Relaxed structures from a DFT study of gaseous In(OSiH3); name: (siloxo)indium

They can include metastable forms and fragments. An ion may have rearranged or come apart. Learned potentials proposed many of the starting structures.

The neutral form of In(OSiH3) (3 H, 1 In, 1 O and 1 Si atoms, singlet), relaxed in ωB97X-D3(BJ):
6
pbc="F F F"
In -0.91 1.224 2.616
Si 0.181 -0.243 -0.519
O -0.266 0.423 0.884
H -0.119 0.655 -1.671
H 1.643 -0.529 -0.547
H -0.529 -1.531 -0.764

The cation of In(OSiH3) (3 H, 1 In, 1 O and 1 Si atoms, charge +1, doublet), relaxed in ωB97X-D3(BJ):
6
pbc="F F F"
In -0.691 0.845 2.45
Si 0.166 -0.245 -0.542
O -0.338 0.997 0.514
H 0.268 0.478 -1.824
H 1.459 -0.771 -0.057
H -0.865 -1.303 -0.542

The anion of In(OSiH3) (3 H, 1 In, 1 O and 1 Si atoms, charge -1, doublet), relaxed in ωB97X-D3(BJ):
6
pbc="F F F"
In -1.43 1.036 2.266
Si 0.271 -0.182 -0.416
O 0.11 0.859 0.782
H -0.861 -0.183 -1.404
H 1.5 0.087 -1.243
H 0.41 -1.616 0.015
